Relaxed surfaces of Zr3N (R-3c)

Miller indices refer to the conventional cell with roughly a = 5.7 Å, c = 15.7 Å. A slab's termination, or an adsorbate's site, needn't be the most stable one. Unless it was free, the lattice is the bulk crystal's, which may come from another functional.

A (0001) slab (4 N and 12 Zr atoms), relaxed in RPBE with the first 8 atoms held:
16
Lattice="5.7059 0 0 -2.853 4.9415 0 0 0 24.2306" pbc="T T F"
Zr 0.921 1.723 6.323
Zr -1.821 3.282 6.323
Zr 0.9 4.878 6.323
N 0 3.294 7.612
Zr -0.864 1.647 8.887
Zr 1.858 3.37 8.887
Zr -0.995 4.866 8.887
N 0 0 10.206
Zr 3.857 0.081 11.57
Zr 0.995 1.561 11.57
Zr 3.707 3.3 11.57
N 2.853 1.647 12.838
Zr -0.977 1.713 14.178
Zr 1.859 3.239 14.178
Zr -0.881 4.932 14.178
N 0 3.294 15.069

A (0001) slab (4 N and 12 Zr atoms), relaxed in RPBE with the first 8 atoms held:
16
Lattice="5.7059 0 0 -2.853 4.9415 0 0 0 24.2306" pbc="T T F"
N 0 3.294 6.688
Zr -0.977 1.711 7.576
Zr 1.859 3.24 7.576
Zr -0.883 4.932 7.576
N 2.853 1.647 8.887
Zr 3.847 0.075 10.206
Zr 0.995 1.572 10.206
Zr 3.717 3.294 10.206
N 0 0 11.549
Zr -0.868 1.636 12.887
Zr 1.87 3.372 12.887
Zr -1.002 4.875 12.887
N 0 3.294 14.149
Zr 0.923 1.726 15.444
Zr -1.819 3.279 15.444
Zr 0.897 4.877 15.444

A (0001) slab with H added as an adsorbate (1 H, 12 N and 36 Zr atoms), relaxed in RPBE with the first 24 atoms held:
49
Lattice="0 9.883 0 -8.5589 4.9415 0 0 0 24.2306" pbc="T T F"
N -5.706 3.294 6.688
N 0 3.294 6.688
N -2.853 8.236 6.688
Zr -0.977 1.711 7.576
Zr -3.847 3.24 7.576
Zr -6.588 4.932 7.576
Zr -0.883 4.932 7.576
Zr -3.83 6.653 7.576
Zr -6.7 8.182 7.576
Zr -0.994 8.182 7.576
Zr -3.736 9.873 7.576
Zr -6.683 11.594 7.576
N -2.853 1.647 8.887
N -5.706 6.589 8.887
N 0 6.589 8.887
Zr -1.989 3.294 10.206
Zr -4.711 5.017 10.206
Zr -7.564 6.513 10.206
Zr -1.858 6.513 10.206
Zr -4.842 8.236 10.206
Zr -7.564 9.958 10.206
Zr -1.858 9.958 10.206
Zr -4.711 11.455 10.206
Zr -7.695 13.177 10.206
N -0.001 0.004 11.546
N -2.849 4.938 11.549
N -5.707 9.884 11.553
Zr -0.862 1.635 12.9
Zr -3.833 3.376 12.895
Zr -6.701 4.863 12.868
Zr -1.007 4.875 12.898
Zr -3.716 6.584 12.875
Zr -6.692 8.315 12.895
Zr -0.99 8.318 12.881
Zr -3.857 9.82 12.884
Zr -6.582 11.517 12.891
N -2.851 8.232 14.148
N -5.704 3.298 14.16
N -8.556 8.228 14.165
Zr -4.808 4.911 15.436
Zr -7.598 6.603 15.439
Zr -1.931 6.647 15.44
Zr -4.665 8.236 15.441
Zr -1.974 9.819 15.448
Zr -4.784 11.619 15.429
Zr -7.549 13.181 15.428
Zr -1.796 3.257 15.473
Zr -7.663 9.787 15.464
H -6.649 4.908 16.456

A (0001) slab with H added as an adsorbate (1 H, 12 N and 36 Zr atoms), relaxed in RPBE with the first 24 atoms held:
49
Lattice="0 9.883 0 -8.5589 4.9415 0 0 0 24.2306" pbc="T T F"
N -5.706 3.294 6.688
N 0 3.294 6.688
N -2.853 8.236 6.688
Zr -0.977 1.711 7.576
Zr -3.847 3.24 7.576
Zr -6.588 4.932 7.576
Zr -0.883 4.932 7.576
Zr -3.83 6.653 7.576
Zr -6.7 8.182 7.576
Zr -0.994 8.182 7.576
Zr -3.736 9.873 7.576
Zr -6.683 11.594 7.576
N -2.853 1.647 8.887
N -5.706 6.589 8.887
N 0 6.589 8.887
Zr -1.989 3.294 10.206
Zr -4.711 5.017 10.206
Zr -7.564 6.513 10.206
Zr -1.858 6.513 10.206
Zr -4.842 8.236 10.206
Zr -7.564 9.958 10.206
Zr -1.858 9.958 10.206
Zr -4.711 11.455 10.206
Zr -7.695 13.177 10.206
N -2.845 4.942 11.548
N -5.711 9.89 11.548
N -0.004 9.876 11.548
Zr -0.866 1.628 12.896
Zr -3.829 3.378 12.896
Zr -6.711 4.878 12.882
Zr -0.995 4.866 12.885
Zr -3.722 6.573 12.882
Zr -6.684 8.315 12.882
Zr -0.994 8.312 12.885
Zr -3.864 9.819 12.896
Zr -6.57 11.53 12.885
N -5.698 3.3 14.156
N -8.557 8.226 14.157
N -2.862 8.24 14.157
Zr -1.905 6.641 15.415
Zr -7.652 9.855 15.415
Zr -7.561 13.153 15.415
Zr -1.825 3.282 15.451
Zr -4.865 4.894 15.453
Zr -7.593 6.707 15.453
Zr -4.659 8.164 15.453
Zr -1.951 9.823 15.451
Zr -4.782 11.604 15.451
H -5.707 6.588 16.477

A (0001) slab with H added as an adsorbate (1 H, 12 N and 36 Zr atoms), relaxed in RPBE with the first 24 atoms held:
49
Lattice="0 9.883 0 -8.5589 4.9415 0 0 0 24.2306" pbc="T T F"
N -5.706 3.294 6.688
N 0 3.294 6.688
N -2.853 8.236 6.688
Zr -0.977 1.711 7.576
Zr -3.847 3.24 7.576
Zr -6.588 4.932 7.576
Zr -0.883 4.932 7.576
Zr -3.83 6.653 7.576
Zr -6.7 8.182 7.576
Zr -0.994 8.182 7.576
Zr -3.736 9.873 7.576
Zr -6.683 11.594 7.576
N -2.853 1.647 8.887
N -5.706 6.589 8.887
N 0 6.589 8.887
Zr -1.989 3.294 10.206
Zr -4.711 5.017 10.206
Zr -7.564 6.513 10.206
Zr -1.858 6.513 10.206
Zr -4.842 8.236 10.206
Zr -7.564 9.958 10.206
Zr -1.858 9.958 10.206
Zr -4.711 11.455 10.206
Zr -7.695 13.177 10.206
N -8.556 4.944 11.55
N -5.71 9.884 11.55
N -2.852 4.938 11.55
Zr -0.87 1.636 12.89
Zr -3.835 3.376 12.9
Zr -6.712 4.874 12.9
Zr -1.001 4.876 12.89
Zr -3.721 6.58 12.873
Zr -6.688 8.312 12.89
Zr -0.985 8.312 12.873
Zr -3.853 9.815 12.873
Zr -6.571 11.516 12.9
N -5.706 3.294 14.139
N -2.853 8.236 14.138
N 0 3.294 14.153
Zr -1.819 3.28 15.446
Zr -7.637 6.668 15.446
Zr -1.943 6.659 15.432
Zr -4.673 8.235 15.432
Zr -7.662 9.819 15.445
Zr -1.943 9.812 15.432
Zr -4.83 4.869 15.472
Zr -4.78 11.631 15.472
Zr -7.508 13.148 15.472
H -5.706 3.294 16.68
